Relaxed crystal structures

Mg2V2O7 (P21/c), relaxed in r2SCAN+rVV10:
{"group": "P2_1/c", "cell": {"a": 6.575, "b": 8.358, "c": 9.418, "beta": 100.54}, "sites": [["Mg", "4e", 0.1468, 0.122, 0.4638], ["Mg", "4e", 0.307, 0.1101, 0.1809], ["V", "4e", 0.1938, 0.0196, 0.8144], ["V", "4e", 0.3595, 0.7414, 0.031], ["O", "4e", 0.0274, 0.0804, 0.2472], ["O", "4e", 0.1483, 0.6214, 0.9938], ["O", "4e", 0.1704, 0.1306, 0.9603], ["O", "4e", 0.2537, 0.1404, 0.6842], ["O", "4e", 0.3205, 0.629, 0.6534], ["O", "4e", 0.3941, 0.6291, 0.3774], ["O", "4e", 0.4295, 0.1295, 0.3985]]}
